Relaxed structures: LaH2F

A uniaxial stress strained LaH2F along [11-20]. Positive strain is tensile. Indices refer to the conventional cell of the ordered crystal (P6/mmm). The atoms and the rest of the lattice relaxed, so that the only stress is the imposed one.

LaH2F (P6/mmm), -0.8% uniaxial strain along [11-20], relaxed in PBEsol (VASP):
{"group": "Cmmm", "cell": {"a": 4.105, "b": 7.184, "c": 4.611}, "sites": [["F", "2a", 0, 0, 0], ["H", "4j", 0, 0.3324, 0.5], ["La", "2d", 0, 0, 0.5]]}

LaH2F (P6/mmm), +0.8% uniaxial strain along [11-20], relaxed in PBEsol (VASP):
{"group": "Cmmm", "cell": {"a": 4.171, "b": 7.151, "c": 4.609}, "sites": [["F", "2a", 0, 0, 0], ["H", "4j", 0, 0.3342, 0.5], ["La", "2d", 0, 0, 0.5]]}

LaH2F (P6/mmm), +1.6% uniaxial strain along [11-20], relaxed in PBEsol (VASP):
{"group": "Cmmm", "cell": {"a": 4.204, "b": 7.135, "c": 4.608}, "sites": [["F", "2a", 0, 0, 0], ["H", "4j", 0, 0.335, 0.5], ["La", "2d", 0, 0, 0.5]]}

LaH2F (P6/mmm), +1.6% uniaxial strain along [11-20], other dimensions held, relaxed in PBEsol (VASP):
{"group": "Cmmm", "cell": {"a": 4.204, "b": 7.167, "c": 4.61}, "sites": [["F", "2a", 0, 0, 0], ["H", "4j", 0, 0.3346, 0.5], ["La", "2d", 0, 0, 0.5]]}
